Relaxed structures from a DFT study of W on Ni's site at the antiphase boundary on (110) in NiAl (Pm-3m)

They can include metastable forms and reference structures, such as a clean host or a free molecule. Learned potentials proposed many of the starting structures, and made any amorphous part.

A guest at one site (Al72Ni71W), relaxed in r2SCAN:
144
Lattice="0 8.1003 0 -8.5917 0 0 -1.4319 -2.842 24.3886" pbc="T T T"
Al -7.164 0.414 0.945
Al -4.3 0.413 0.946
Al -1.439 0.413 0.945
Ni -8.597 6.488 0.949
Ni -5.733 6.488 0.947
Ni -2.87 6.487 0.948
Ni -8.598 2.434 0.955
Ni -5.732 2.439 0.95
Ni -2.87 2.44 0.954
Al -7.166 4.462 0.951
Al -4.301 4.463 0.953
Al -1.436 4.462 0.951
Ni -8.597 0.401 2.961
Ni -5.733 0.398 2.963
Ni -2.87 0.4 2.965
Al -7.164 2.425 2.971
Al -4.302 2.425 2.972
Al -1.438 2.426 2.972
Ni -8.597 4.449 2.975
Ni -5.738 4.449 2.974
Ni -2.865 4.451 2.973
Al -7.166 6.476 2.966
Al -4.301 6.476 2.967
Al -1.437 6.476 2.965
Al -7.162 0.395 4.985
Al -4.302 0.394 4.989
Al -1.441 0.396 4.985
Ni -8.597 2.419 4.988
Ni -5.736 2.421 4.993
Ni -2.868 2.421 4.991
Al -7.172 4.445 5.003
Al -4.302 4.444 4.987
Al -1.432 4.444 5.003
Ni -8.598 6.476 4.977
Ni -5.741 6.467 4.978
Ni -2.863 6.467 4.979
Ni -8.598 0.391 6.992
Ni -5.738 0.39 7.019
Ni -2.867 0.389 7.02
Al -7.165 2.415 7.012
Al -4.302 2.407 7.007
Al -1.439 2.415 7.012
Ni -5.722 4.443 7.015
Ni -2.883 4.441 7.015
Al -7.171 6.456 7.004
Al -4.303 6.468 6.982
Al -1.433 6.455 7.004
Ni -8.598 4.434 7.059
Al -7.136 0.362 9.013
Al -4.303 0.367 9.049
Al -1.468 0.361 9.012
Ni -8.598 2.371 9.044
Ni -5.723 2.402 9.034
Ni -2.883 2.402 9.033
Al -7.159 4.403 9.046
Al -4.302 4.407 9.047
Al -1.446 4.403 9.046
Ni -8.599 6.426 9.046
Ni -5.705 6.422 8.995
Ni -2.899 6.422 8.994
Al -7.167 2.445 11.047
Al -4.302 2.38 11.037
Al -1.438 2.445 11.044
Al -7.061 6.348 11.004
Al -1.544 6.348 11.002
Al -4.302 6.447 11.025
Ni -5.723 0.368 11.083
Ni -2.883 0.368 11.08
Ni -8.597 4.444 11.06
Ni -5.698 4.397 11.077
Ni -2.904 4.396 11.077
W -8.599 0.266 11.193
Ni -7.143 -0.374 13.221
Ni -1.453 -0.374 13.219
Ni -4.3 -0.347 13.204
Al -5.754 1.662 13.249
Al -2.843 1.66 13.247
Ni -4.299 3.662 13.21
Ni -1.46 3.75 13.208
Ni -7.14 3.751 13.207
Al -8.595 5.75 13.211
Al -8.593 1.762 13.322
Al -5.698 5.714 13.257
Al -2.901 5.714 13.258
Al -8.596 -0.333 15.221
Al -5.724 -0.338 15.23
Al -2.873 -0.339 15.23
Ni -4.297 1.683 15.228
Al -8.595 3.732 15.216
Al -5.728 3.707 15.223
Al -2.87 3.708 15.224
Ni -7.153 5.744 15.231
Ni -4.299 5.727 15.25
Ni -1.444 5.744 15.232
Ni -7.154 1.705 15.267
Ni -1.445 1.705 15.266
Ni -7.164 -0.367 17.244
Ni -4.299 -0.368 17.248
Ni -1.433 -0.368 17.245
Ni -7.16 3.698 17.246
Ni -1.437 3.696 17.246
Al -8.595 1.669 17.265
Al -5.728 1.663 17.266
Al -2.871 1.662 17.267
Ni -4.298 3.679 17.255
Al -8.596 5.717 17.252
Al -5.731 5.714 17.261
Al -2.868 5.714 17.261
Al -8.596 -0.376 19.273
Al -5.733 -0.375 19.274
Al -2.867 -0.374 19.274
Ni -7.165 1.648 19.285
Ni -1.433 1.648 19.283
Ni -4.301 1.652 19.286
Al -8.595 3.674 19.274
Al -5.733 3.675 19.274
Al -2.866 3.675 19.274
Ni -7.166 5.694 19.274
Ni -4.299 5.703 19.28
Ni -1.435 5.693 19.274
Al -8.596 -2.406 21.294
Al -5.733 -2.404 21.294
Al -2.868 -2.404 21.296
Ni -7.167 -0.383 21.297
Ni -4.3 -0.376 21.297
Ni -1.434 -0.382 21.296
Al -8.596 1.644 21.3
Al -5.734 1.644 21.3
Al -2.866 1.644 21.3
Ni -7.164 3.671 21.299
Ni -4.3 3.672 21.292
Ni -1.437 3.672 21.297
Ni -7.164 -2.414 23.312
Ni -4.302 -2.417 23.312
Ni -1.436 -2.413 23.313
Al -8.597 -0.389 23.318
Al -5.732 -0.39 23.317
Al -2.868 -0.39 23.317
Ni -7.164 1.639 23.32
Ni -4.3 1.633 23.318
Ni -1.437 1.639 23.322
Al -8.597 3.661 23.316
Al -5.732 3.66 23.315
Al -2.869 3.66 23.316

A guest at one site (Al72Ni71W), relaxed in r2SCAN:
144
Lattice="0 8.1003 0 -8.5917 0 0 -1.4319 -2.842 24.3886" pbc="T T T"
Al -7.164 0.417 0.943
Al -4.301 0.418 0.942
Al -1.437 0.417 0.943
Ni -8.597 2.443 0.926
Ni -5.734 2.445 0.932
Ni -2.869 2.445 0.934
Al -7.165 4.47 0.942
Al -4.301 4.471 0.942
Al -1.437 4.471 0.942
Ni -2.866 6.495 0.95
Ni -8.597 6.493 0.954
Ni -5.738 6.494 0.951
Al -7.163 2.446 2.948
Al -4.301 2.444 2.947
Al -1.438 2.446 2.949
Ni -8.596 0.423 2.958
Ni -5.737 0.417 2.962
Ni -2.866 0.416 2.961
Ni -8.597 4.47 2.96
Ni -5.736 4.471 2.959
Ni -2.866 4.471 2.959
Al -7.17 6.496 2.979
Al -4.301 6.495 2.964
Al -1.433 6.496 2.979
Ni -8.596 2.451 4.942
Al -7.164 0.418 4.983
Al -4.302 0.427 4.979
Al -1.439 0.418 4.982
Ni -5.727 2.45 4.959
Ni -2.876 2.449 4.96
Al -7.164 4.483 4.983
Al -4.302 4.474 4.975
Al -1.439 4.483 4.983
Ni -8.597 6.501 5.045
Ni -5.719 6.502 4.992
Ni -2.883 6.502 4.992
Al -7.109 2.457 6.939
Al -1.494 2.456 6.938
Ni -8.599 0.412 7.006
Ni -5.716 0.419 7.012
Ni -2.887 0.419 7.011
Al -4.302 2.453 6.995
Ni -8.597 4.489 7.015
Ni -5.706 4.503 7.005
Ni -2.898 4.504 7.005
Al -7.156 6.5 7.022
Al -4.302 6.508 7.023
Al -1.446 6.5 7.022
W -8.598 2.423 8.998
Ni -5.684 2.426 9.042
Ni -2.918 2.427 9.042
Al -7.119 0.351 9.081
Al -4.301 0.396 9.073
Al -1.484 0.35 9.079
Al -7.118 4.498 9.071
Al -4.301 4.458 9.065
Al -1.483 4.499 9.07
Ni -8.597 6.473 9.053
Ni -5.725 6.477 9.064
Ni -2.879 6.476 9.063
Ni -8.598 0.4 11.106
Ni -5.71 0.373 11.113
Ni -2.888 0.372 11.113
Al -7.129 2.431 11.083
Al -4.301 2.422 11.057
Al -1.473 2.431 11.084
Ni -8.594 4.457 11.092
Ni -5.712 4.462 11.102
Ni -2.889 4.462 11.102
Al -7.174 6.477 11.065
Al -4.301 6.475 11.06
Al -1.428 6.476 11.065
Ni -7.168 -0.377 13.226
Ni -4.301 -0.388 13.236
Ni -1.43 -0.379 13.227
Ni -7.155 3.673 13.217
Ni -4.299 3.668 13.219
Ni -1.447 3.672 13.217
Al -8.596 5.688 13.246
Al -8.597 1.644 13.261
Al -5.729 1.634 13.257
Al -2.87 1.633 13.258
Al -5.729 5.695 13.255
Al -2.87 5.695 13.255
Al -8.596 -0.383 15.226
Al -5.732 -0.385 15.228
Al -2.868 -0.385 15.227
Ni -7.162 1.642 15.242
Ni -4.3 1.645 15.237
Ni -1.438 1.641 15.242
Al -8.596 3.667 15.218
Al -5.733 3.667 15.222
Al -2.867 3.667 15.222
Ni -7.166 5.696 15.231
Ni -4.299 5.688 15.242
Ni -1.433 5.697 15.231
Ni -7.165 -0.417 17.246
Ni -4.298 -0.414 17.247
Ni -1.436 -0.417 17.247
Ni -7.164 3.633 17.241
Ni -4.3 3.638 17.241
Ni -1.435 3.633 17.241
Al -8.596 1.617 17.259
Al -5.732 1.617 17.259
Al -2.869 1.618 17.259
Al -8.596 5.665 17.256
Al -5.734 5.667 17.257
Al -2.866 5.666 17.257
Al -8.596 -0.405 19.269
Al -5.731 -0.405 19.268
Al -2.87 -0.404 19.27
Ni -7.165 1.618 19.279
Ni -4.301 1.622 19.277
Ni -1.436 1.617 19.277
Al -8.597 3.646 19.269
Al -5.734 3.645 19.268
Al -2.866 3.646 19.269
Ni -7.164 5.671 19.277
Ni -4.3 5.669 19.276
Ni -1.437 5.673 19.276
Al -8.597 -2.422 21.292
Al -5.732 -2.422 21.291
Al -2.868 -2.423 21.292
Ni -7.163 -0.393 21.288
Ni -4.302 -0.396 21.29
Ni -1.437 -0.393 21.288
Al -8.598 1.631 21.292
Al -5.732 1.629 21.292
Al -2.868 1.63 21.292
Ni -7.164 3.657 21.292
Ni -4.3 3.654 21.291
Ni -1.438 3.658 21.296
Ni -7.165 -2.423 23.309
Ni -4.301 -2.422 23.309
Ni -1.436 -2.421 23.313
Al -8.596 -0.398 23.305
Al -5.732 -0.398 23.308
Al -2.87 -0.398 23.305
Ni -7.164 1.627 23.308
Ni -4.301 1.628 23.311
Ni -1.437 1.623 23.312
Al -8.598 3.652 23.314
Al -5.733 3.653 23.315
Al -2.868 3.652 23.314

A guest at one site (Al72Ni71W), relaxed in r2SCAN:
144
Lattice="0 8.1003 0 -8.5917 0 0 -1.4319 -2.842 24.3886" pbc="T T T"
Al -7.16 0.416 0.927
Al -4.301 0.417 0.931
Al -1.441 0.417 0.928
Ni -8.597 2.436 0.932
Ni -5.737 2.445 0.94
Ni -2.864 2.445 0.939
Al -4.301 4.468 0.936
Ni -8.597 6.495 0.933
Ni -5.737 6.49 0.94
Ni -2.864 6.49 0.94
Al -7.171 4.467 0.952
Al -1.43 4.467 0.952
Ni -8.596 0.417 2.922
Al -4.301 2.44 2.946
Al -4.301 6.495 2.947
Ni -5.732 0.418 2.957
Ni -2.869 0.417 2.959
Al -7.168 2.448 2.957
Al -1.434 2.449 2.957
Ni -8.597 4.469 3.021
Ni -5.722 4.466 2.964
Ni -2.881 4.466 2.964
Al -7.167 6.488 2.958
Al -1.435 6.487 2.958
Al -7.129 0.422 4.942
Al -1.473 0.421 4.943
Al -4.301 0.421 4.986
Ni -8.598 2.459 4.984
Ni -5.711 2.461 4.962
Ni -2.892 2.463 4.963
Al -7.156 4.472 4.999
Al -4.302 4.472 4.997
Al -1.446 4.472 4.999
Ni -8.597 6.486 4.984
Ni -5.71 6.48 4.965
Ni -2.891 6.48 4.964
W -8.596 0.421 7.043
Ni -5.687 0.431 7.037
Ni -2.916 0.43 7.038
Al -7.117 2.501 7.023
Al -4.301 2.453 7.022
Al -1.485 2.5 7.023
Ni -8.597 4.481 7.041
Ni -5.718 4.479 7.041
Ni -2.884 4.479 7.039
Al -7.113 6.448 7.024
Al -1.489 6.448 7.024
Al -4.301 6.496 7.023
Al -7.12 0.404 9.134
Al -4.301 0.406 9.087
Al -1.482 0.403 9.133
Ni -8.596 2.438 9.075
Ni -5.712 2.445 9.08
Ni -2.89 2.445 9.081
Al -7.157 4.455 9.078
Al -4.301 4.453 9.078
Al -1.445 4.456 9.078
Ni -8.597 6.472 9.075
Ni -5.709 6.463 9.084
Ni -2.894 6.464 9.083
Ni -8.597 4.465 11.05
Ni -8.597 0.4 11.122
Ni -5.732 0.398 11.1
Ni -2.871 0.399 11.101
Al -7.168 2.442 11.059
Al -4.301 2.427 11.069
Al -1.435 2.441 11.059
Ni -5.718 4.449 11.091
Ni -2.882 4.448 11.091
Al -7.16 6.473 11.06
Al -4.301 6.482 11.068
Al -1.442 6.473 11.06
Ni -7.16 -0.38 13.217
Ni -4.3 -0.368 13.211
Ni -1.442 -0.38 13.218
Ni -7.168 3.685 13.202
Ni -4.302 3.671 13.221
Ni -1.432 3.686 13.201
Al -8.596 5.696 13.244
Al -2.872 5.693 13.25
Al -8.596 1.644 13.254
Al -5.738 1.647 13.252
Al -2.862 1.648 13.252
Al -5.729 5.694 13.25
Al -8.596 -0.386 15.216
Al -5.731 -0.384 15.218
Al -2.869 -0.383 15.217
Ni -7.165 1.638 15.232
Ni -4.301 1.645 15.229
Ni -1.434 1.639 15.232
Al -8.596 3.666 15.213
Al -5.736 3.666 15.215
Al -2.865 3.665 15.214
Ni -7.164 5.69 15.228
Ni -4.299 5.691 15.231
Ni -1.438 5.691 15.229
Ni -7.165 -0.418 17.239
Ni -4.3 -0.412 17.237
Ni -1.435 -0.42 17.238
Ni -7.164 3.635 17.237
Ni -4.299 3.634 17.235
Ni -1.437 3.636 17.236
Al -8.596 5.665 17.249
Al -5.732 5.666 17.248
Al -8.597 1.617 17.252
Al -5.733 1.617 17.252
Al -2.867 1.616 17.252
Al -2.87 5.667 17.251
Al -8.597 -0.402 19.263
Al -5.732 -0.403 19.262
Al -2.868 -0.403 19.263
Ni -7.164 1.623 19.274
Ni -4.299 1.62 19.273
Ni -1.437 1.624 19.275
Al -8.597 3.647 19.262
Al -5.732 3.646 19.261
Al -2.868 3.646 19.262
Ni -7.163 5.674 19.268
Ni -4.303 5.67 19.27
Ni -1.437 5.674 19.268
Al -8.595 -2.422 21.281
Al -5.732 -2.422 21.285
Al -2.871 -2.422 21.282
Ni -7.163 -0.395 21.284
Ni -4.302 -0.393 21.286
Ni -1.438 -0.398 21.288
Al -8.598 1.628 21.289
Al -5.733 1.629 21.291
Al -2.868 1.628 21.289
Ni -7.164 3.654 21.284
Ni -4.301 3.654 21.284
Ni -1.436 3.659 21.288
Ni -7.165 -2.425 23.296
Ni -4.301 -2.424 23.297
Ni -1.437 -2.425 23.29
Al -8.596 -0.399 23.305
Al -5.733 -0.399 23.308
Al -2.869 -0.398 23.306
Ni -7.168 1.625 23.309
Ni -4.298 1.626 23.307
Ni -1.436 1.624 23.313
Al -8.595 3.65 23.306
Al -2.87 3.649 23.306
Al -5.733 3.651 23.308

A guest at one site (Al72Ni71W), relaxed in r2SCAN:
144
Lattice="0 8.1003 0 -8.5917 0 0 -1.4319 -2.842 24.3886" pbc="T T T"
Al -7.123 0.418 0.884
Al -4.301 0.418 0.932
Al -1.48 0.418 0.884
Ni -8.597 2.453 0.934
Ni -5.711 2.46 0.924
Ni -2.892 2.461 0.924
Al -7.158 4.468 0.945
Al -4.301 4.468 0.942
Al -1.445 4.468 0.945
Ni -8.597 6.483 0.93
Ni -5.711 6.476 0.922
Ni -2.892 6.476 0.921
W -8.597 0.418 2.975
Ni -5.686 0.415 2.982
Ni -2.916 0.415 2.982
Al -4.301 2.446 2.98
Al -7.115 2.493 2.981
Al -1.486 2.492 2.981
Ni -8.597 4.465 2.979
Ni -5.718 4.466 2.98
Ni -2.884 4.466 2.978
Al -7.117 6.443 2.978
Al -1.485 6.442 2.977
Al -4.301 6.488 2.978
Al -4.301 0.423 5.032
Ni -8.596 2.46 5.022
Ni -5.71 2.465 5.036
Ni -2.891 2.465 5.035
Al -7.157 4.473 5.017
Al -4.301 4.474 5.019
Al -1.445 4.473 5.016
Ni -8.596 6.485 5.019
Ni -5.711 6.482 5.031
Ni -2.89 6.483 5.031
Al -7.128 0.424 5.075
Al -1.474 0.424 5.074
Al -7.166 2.457 7.048
Al -1.436 2.457 7.048
Ni -8.597 4.482 6.995
Al -7.165 6.494 7.046
Al -1.436 6.494 7.046
Ni -8.598 0.431 7.099
Ni -5.734 0.433 7.064
Ni -2.869 0.433 7.065
Al -4.3 2.448 7.058
Ni -5.719 4.483 7.052
Ni -2.884 4.482 7.052
Al -4.3 6.505 7.055
Al -7.161 0.403 9.094
Al -4.301 0.403 9.09
Al -1.441 0.402 9.094
Ni -8.598 2.423 9.073
Ni -5.738 2.43 9.069
Ni -2.864 2.429 9.069
Al -7.171 4.453 9.066
Al -4.3 4.453 9.083
Al -1.43 4.454 9.067
Ni -8.596 6.481 9.068
Ni -5.737 6.476 9.067
Ni -2.866 6.476 9.066
Al -4.301 2.426 11.048
Al -7.166 6.475 11.048
Al -4.301 6.475 11.046
Al -1.436 6.475 11.047
Ni -8.596 0.394 11.099
Ni -5.732 0.393 11.094
Ni -2.868 0.394 11.094
Al -7.166 2.427 11.051
Al -1.436 2.428 11.051
Ni -8.596 4.446 11.079
Ni -5.736 4.445 11.079
Ni -2.864 4.446 11.079
Ni -7.165 -0.38 13.206
Ni -4.301 -0.376 13.203
Ni -1.435 -0.38 13.205
Al -8.596 1.644 13.243
Al -5.733 1.642 13.241
Al -2.867 1.642 13.242
Ni -7.163 3.676 13.202
Ni -4.301 3.675 13.199
Ni -1.439 3.677 13.201
Al -8.596 5.692 13.237
Al -5.732 5.693 13.234
Al -2.869 5.694 13.236
Al -8.597 -0.382 15.206
Al -5.732 -0.383 15.205
Al -2.868 -0.383 15.206
Ni -7.163 1.644 15.224
Ni -4.299 1.64 15.223
Ni -1.437 1.645 15.226
Al -8.596 3.667 15.204
Al -5.732 3.666 15.203
Al -2.868 3.666 15.204
Ni -7.162 5.693 15.217
Ni -4.302 5.691 15.217
Ni -1.436 5.693 15.217
Ni -7.163 -0.413 17.226
Ni -4.3 -0.411 17.228
Ni -1.437 -0.417 17.231
Al -8.598 1.618 17.243
Al -5.733 1.619 17.245
Al -2.867 1.619 17.243
Ni -7.164 3.637 17.226
Ni -4.301 3.637 17.225
Ni -1.436 3.64 17.23
Al -8.595 5.669 17.234
Al -5.732 5.669 17.237
Al -2.871 5.669 17.235
Ni -7.164 5.672 19.25
Ni -1.437 5.673 19.243
Al -8.596 -0.402 19.252
Al -5.733 -0.402 19.253
Al -2.869 -0.401 19.253
Ni -7.169 1.622 19.267
Ni -4.297 1.624 19.265
Ni -1.436 1.623 19.269
Al -8.596 3.647 19.252
Al -5.732 3.648 19.252
Al -2.869 3.647 19.251
Ni -4.301 5.674 19.252
Al -8.593 -2.422 21.264
Al -5.733 -2.421 21.267
Al -2.873 -2.421 21.264
Ni -7.169 -0.392 21.274
Ni -4.297 -0.392 21.273
Ni -1.437 -0.398 21.27
Al -8.603 1.629 21.292
Al -5.733 1.629 21.275
Al -2.863 1.629 21.291
Ni -7.169 3.654 21.273
Ni -4.297 3.653 21.273
Ni -1.437 3.659 21.267
Ni -7.163 -2.423 23.288
Ni -4.302 -2.424 23.289
Ni -1.436 -2.424 23.257
Al -8.597 -0.393 23.295
Al -5.733 -0.401 23.286
Al -2.869 -0.392 23.295
Ni -7.152 1.627 23.302
Ni -4.314 1.627 23.302
Al -8.597 3.646 23.293
Al -2.868 3.645 23.293
Al -5.734 3.655 23.285
Ni -1.437 1.626 23.356

A guest at one site (Al72Ni71W), relaxed in r2SCAN:
144
Lattice="0 8.1003 0 -8.5917 0 0 -1.4319 -2.842 24.3886" pbc="T T T"
W -8.597 2.438 0.948
Al -7.116 0.363 0.956
Al -4.301 0.41 0.955
Al -1.487 0.362 0.956
Ni -5.685 2.439 0.955
Ni -2.917 2.439 0.955
Al -7.115 4.514 0.955
Al -4.301 4.468 0.954
Al -1.486 4.514 0.954
Ni -8.597 6.488 0.954
Ni -5.718 6.49 0.958
Ni -2.885 6.489 0.956
Ni -8.596 0.401 3.002
Ni -5.71 0.395 3.015
Ni -2.89 0.396 3.016
Al -7.127 2.439 3.043
Al -4.3 2.438 3.001
Al -1.475 2.438 3.044
Ni -8.597 4.472 3.002
Ni -5.71 4.478 3.014
Ni -2.891 4.478 3.013
Al -7.157 6.488 2.989
Al -4.3 6.488 2.991
Al -1.444 6.488 2.988
Al -7.167 0.415 5.03
Al -4.301 0.424 5.04
Al -1.435 0.415 5.03
Ni -5.732 2.445 5.022
Ni -2.869 2.444 5.024
Al -7.166 4.477 5.029
Al -4.301 4.468 5.04
Al -1.436 4.477 5.029
Ni -8.597 6.494 4.96
Ni -5.72 6.496 5.016
Ni -2.881 6.496 5.015
Ni -8.598 2.447 5.057
Al -4.301 2.453 7.048
Al -7.171 6.503 7.028
Al -4.301 6.502 7.044
Al -1.43 6.503 7.027
Ni -8.597 0.438 7.061
Ni -5.738 0.431 7.056
Ni -2.865 0.431 7.055
Al -7.161 2.453 7.051
Al -1.441 2.453 7.052
Ni -8.597 4.48 7.059
Ni -5.737 4.487 7.055
Ni -2.865 4.486 7.054
Al -7.165 0.407 9.076
Al -4.3 0.408 9.075
Al -1.437 0.407 9.077
Ni -8.597 2.433 9.074
Ni -5.733 2.432 9.068
Ni -2.868 2.432 9.07
Al -7.165 4.459 9.077
Al -4.3 4.458 9.075
Al -1.437 4.459 9.077
Ni -8.598 6.483 9.055
Ni -5.737 6.482 9.059
Ni -2.865 6.484 9.058
Al -7.163 2.432 11.047
Al -4.301 2.432 11.046
Al -1.438 2.432 11.048
Al -7.167 6.482 11.041
Al -4.301 6.481 11.039
Al -1.435 6.483 11.042
Ni -8.596 0.406 11.077
Ni -5.732 0.4 11.077
Ni -2.868 0.4 11.08
Ni -8.597 4.45 11.079
Ni -5.731 4.451 11.08
Ni -2.868 4.451 11.08
Ni -7.165 -0.372 13.193
Ni -4.302 -0.374 13.194
Ni -1.435 -0.372 13.193
Al -8.597 1.647 13.234
Al -5.731 1.646 13.233
Al -2.869 1.646 13.235
Ni -7.163 3.678 13.2
Ni -4.301 3.676 13.201
Ni -1.437 3.677 13.203
Al -8.596 5.694 13.231
Al -5.732 5.696 13.23
Al -2.868 5.695 13.231
Al -8.595 -0.383 15.194
Al -5.732 -0.383 15.196
Al -2.87 -0.383 15.193
Ni -7.163 1.643 15.214
Ni -4.301 1.644 15.216
Ni -1.437 1.639 15.218
Al -8.597 3.667 15.203
Al -5.733 3.668 15.204
Al -2.868 3.668 15.203
Ni -7.164 5.692 15.213
Ni -4.301 5.693 15.213
Ni -1.436 5.696 15.215
Ni -7.164 -0.414 17.211
Ni -4.3 -0.413 17.212
Ni -1.436 -0.413 17.206
Al -8.596 1.619 17.235
Al -5.733 1.618 17.236
Al -2.869 1.62 17.235
Ni -7.168 3.636 17.227
Ni -4.297 3.637 17.225
Ni -1.436 3.636 17.231
Al -8.595 5.667 17.234
Al -5.733 5.668 17.235
Al -2.869 5.667 17.234
Al -8.592 -0.404 19.235
Al -5.733 -0.404 19.237
Al -2.873 -0.404 19.235
Ni -1.437 1.618 19.249
Al -5.733 3.647 19.246
Ni -1.437 5.675 19.249
Ni -7.168 1.624 19.254
Ni -4.297 1.624 19.254
Al -8.602 3.647 19.262
Al -2.863 3.647 19.261
Ni -7.169 5.67 19.255
Ni -4.297 5.669 19.254
Ni -1.436 -0.396 21.232
Al -8.597 -2.429 21.27
Al -5.733 -2.42 21.261
Al -2.869 -2.429 21.269
Ni -7.163 -0.396 21.263
Ni -4.303 -0.396 21.264
Al -8.598 1.633 21.27
Al -5.733 1.625 21.26
Al -2.868 1.633 21.27
Ni -7.153 3.654 21.277
Ni -4.313 3.654 21.277
Ni -1.437 3.655 21.331
Al -8.555 -0.4 23.247
Al -2.911 -0.4 23.246
Ni -7.143 -2.442 23.282
Ni -4.322 -2.442 23.282
Ni -1.438 -2.437 23.293
Al -5.733 -0.401 23.294
Ni -7.142 1.64 23.28
Ni -4.324 1.642 23.281
Ni -1.437 1.636 23.295
Al -8.588 3.65 23.308
Al -2.878 3.649 23.309
Al -5.734 3.65 23.306
